Relaxed crystal structures

Ga3BN4 (Cm), relaxed in r2SCAN+rVV10:
{"group": "Cm", "cell": {"a": 11.106, "b": 3.037, "c": 5.255, "beta": 117}, "sites": [["Ga", "2a", 0, 0, 0], ["Ga", "2a", 0.2406, 0, 0.5795], ["Ga", "2a", 0.4822, 0, 0.4812], ["B", "2a", 0.7354, 0, 0.0507], ["N", "2a", 0.0519, 0, 0.3896], ["N", "2a", 0.2871, 0, 0.2559], ["N", "2a", 0.575, 0, 0.8995], ["N", "2a", 0.8013, 0, 0.8376]]}

Mg3WN4 (Pmn21), relaxed in r2SCAN+rVV10:
{"group": "Pmn2_1", "cell": {"a": 6.723, "b": 5.811, "c": 5.226}, "sites": [["Mg", "4b", 0.2476, 0.3313, 0.99], ["Mg", "2a", 0.5, 0.8373, 0.9894], ["W", "2a", 0, 0.8297, -0.0015], ["N", "4b", 0.2311, 0.677, 0.8912], ["N", "2a", 0, 0.1367, 0.8919], ["N", "2a", 0.5, 0.1727, 0.8528]]}

Sr3WN4 (Pmn21), relaxed in r2SCAN+rVV10:
{"group": "Pmn2_1", "cell": {"a": 7.916, "b": 6.879, "c": 5.631}, "sites": [["Sr", "4b", 0.2428, 0.3257, 0.985], ["Sr", "2a", 0.5, 0.8551, 0.9841], ["W", "2a", 0, 0.8211, 0.0197], ["N", "4b", 0.2028, 0.6918, 0.9351], ["N", "2a", 0, 0.0884, 0.9414], ["N", "2a", 0.5, 0.1836, 0.8469]]}

Mg3WN4 (I-42m), relaxed in r2SCAN+rVV10:
{"group": "I-42m", "cell": {"a": 4.71, "c": 9.256}, "sites": [["W", "2a", 0, 0, 0], ["Mg", "2b", 0, 0, 0.5], ["Mg", "4d", 0, 0.5, 0.25], ["N", "8i", 0.2291, 0.2291, 0.1165]]}

Mg3WN4 (Pmc21), relaxed in r2SCAN+rVV10:
{"group": "Pmc2_1", "cell": {"a": 6.686, "b": 5.745, "c": 10.68}, "sites": [["W", "2a", 0, 0.6606, 0], ["W", "2b", 0.5, -0.0022, 0.2454], ["Mg", "2b", 0.5, 0.6668, 0.9965], ["Mg", "4c", 0.2496, 0.1597, 0.9963], ["Mg", "2a", 0, -0.0004, 0.2452], ["Mg", "4c", 0.2513, 0.497, 0.2456], ["N", "2a", 0, 0.9679, 0.943], ["N", "4c", 0.2301, 0.5072, 0.943], ["N", "2a", 0, 0.6602, 0.1744], ["N", "2b", 0.5, 0.6889, 0.1913], ["N", "4c", 0.2701, 0.1512, 0.1896], ["N", "2b", 0.5, -0.0016, 0.4195]]}

Mg3WN4 (Pnma), relaxed in r2SCAN+rVV10:
{"group": "Pnma", "cell": {"a": 11.641, "b": 6.752, "c": 5.31}, "sites": [["Mg", "8d", 0.1671, 0.5025, 0.3039], ["Mg", "4c", 0.4228, 0.75, 0.2026], ["W", "4c", 0.4143, 0.25, 0.313], ["N", "8d", 0.3377, 0.0216, 0.2047], ["N", "4c", 0.0666, 0.25, 0.2923], ["N", "4c", 0.0878, 0.75, 0.1636]]}

Mg3WN4 (P-43m), relaxed in r2SCAN+rVV10:
{"group": "P-43m", "cell": {"a": 4.677}, "sites": [["W", "1a", 0, 0, 0], ["Mg", "3c", 0, 0.5, 0.5], ["N", "4e", 0.231, 0.231, 0.231]]}

LaB3N4 (P-62c), relaxed in r2SCAN+rVV10:
{"group": "P-62c", "cell": {"a": 4.392, "c": 8.754}, "sites": [["La", "2d", "2/3", "1/3", 0.25], ["B", "2a", 0, 0, 0], ["B", "4f", "1/3", "2/3", 0.0686], ["N", "2c", "1/3", "2/3", 0.25], ["N", "6g", 0.3315, 0, 0]]}

Mg3WN4 (Pm), relaxed in r2SCAN+rVV10:
{"group": "Pm", "cell": {"a": 5.731, "b": 6.676, "c": 16.224, "beta": 97.38}, "sites": [["W", "1a", 0, 0, 0], ["W", "1b", 0.7215, 0.5, 0.164], ["W", "1a", 0.4418, 0, 0.3311], ["W", "1b", 0.1619, 0.5, 0.499], ["W", "1a", 0.8822, 0, 0.6655], ["W", "1b", 0.6005, 0.5, 0.8334], ["Mg", "1b", -0.0066, 0.5, -0.0022], ["Mg", "1a", 0.7203, 0, 0.1634], ["Mg", "1b", 0.4413, 0.5, 0.3309], ["Mg", "1a", 0.1619, 0, 0.498], ["Mg", "1b", 0.8817, 0.5, 0.6659], ["Mg", "1a", 0.6079, 0, 0.8326], ["Mg", "2c", 0.4997, 0.2492, -0.0029], ["Mg", "2c", 0.2228, 0.2514, 0.1626], ["Mg", "2c", 0.9422, 0.2498, 0.3307], ["Mg", "2c", 0.6615, 0.2502, 0.4983], ["Mg", "2c", 0.3814, 0.2492, 0.6663], ["Mg", "2c", 0.1, 0.2501, 0.8337], ["N", "1a", 0.0416, 0, 0.1152], ["N", "1a", 0.6787, 0, 0.9622], ["N", "2c", 0.1399, 0.2312, 0.963], ["N", "1b", 0.7609, 0.5, 0.28], ["N", "1b", 0.0169, 0.5, 0.1273], ["N", "2c", 0.5555, 0.2703, 0.1257], ["N", "1a", 0.4812, 0, 0.4474], ["N", "1a", 0.7373, 0, 0.294], ["N", "2c", 0.2746, 0.2288, 0.2922], ["N", "1b", 0.2017, 0.5, 0.6155], ["N", "1b", 0.4568, 0.5, 0.4615], ["N", "2c", -0.0056, 0.2716, 0.4601], ["N", "1a", 0.9243, 0, 0.7814], ["N", "1a", 0.1775, 0, 0.6282], ["N", "2c", 0.7139, 0.2291, 0.6276], ["N", "1b", 0.6404, 0.5, 0.9483], ["N", "1b", 0.8967, 0.5, 0.7966], ["N", "2c", 0.433, 0.2688, 0.7964]]}

Mg3WN4 (Pmn21), relaxed in r2SCAN+rVV10:
{"group": "Pmn2_1", "cell": {"a": 6.676, "b": 5.73, "c": 16.093}, "sites": [["W", "2a", 0, 0.49, 0], ["W", "2a", 0.5, 0.8278, 0.1651], ["W", "2a", 0, 0.1681, 0.3305], ["Mg", "2a", 0.5, 0.4972, -0.0017], ["Mg", "2a", 0, 0.8279, 0.1637], ["Mg", "2a", 0.5, 0.1694, 0.3313], ["Mg", "4b", 0.2504, -0.0117, -0.0017], ["Mg", "4b", 0.2513, 0.3268, 0.163], ["Mg", "4b", 0.2492, 0.6681, 0.3321], ["N", "2a", 0, 0.7981, 0.9621], ["N", "4b", 0.2306, 0.336, 0.9624], ["N", "2a", 0, 0.4897, 0.1154], ["N", "2a", 0.5, 0.5197, 0.1278], ["N", "4b", 0.2707, 0.9801, 0.1266], ["N", "2a", 0.5, 0.8301, 0.2813], ["N", "2a", 0, 0.8585, 0.294], ["N", "4b", 0.2294, 0.3222, 0.2925], ["N", "2a", 0, 0.1691, 0.4462]]}
